Relaxed crystal structures

ErO(OH) (P21/m), relaxed in r2SCAN:
{"group": "P2_1/m", "cell": {"a": 4.26, "b": 3.582, "c": 5.88, "beta": 109.17}, "sites": [["Er", "2e", 0.1673, 0.25, 0.3115], ["O", "2e", 0.7336, 0.25, 0.4485], ["O", "2e", 0.7499, 0.25, 0.9386], ["H", "2e", 0.5178, 0.25, 0.9222]]}

RhO(OH) (Pmn21), relaxed in PBEsol:
{"group": "Pmn2_1", "cell": {"a": 3.086, "b": 4.9, "c": 4.273}, "sites": [["Rh", "2a", 0, 0.2535, 0.004], ["O", "2a", 0, 0.6124, 0.2379], ["O", "2a", 0, 0.8881, 0.7711], ["H", "2a", 0, 0.7577, 0.9904]]}
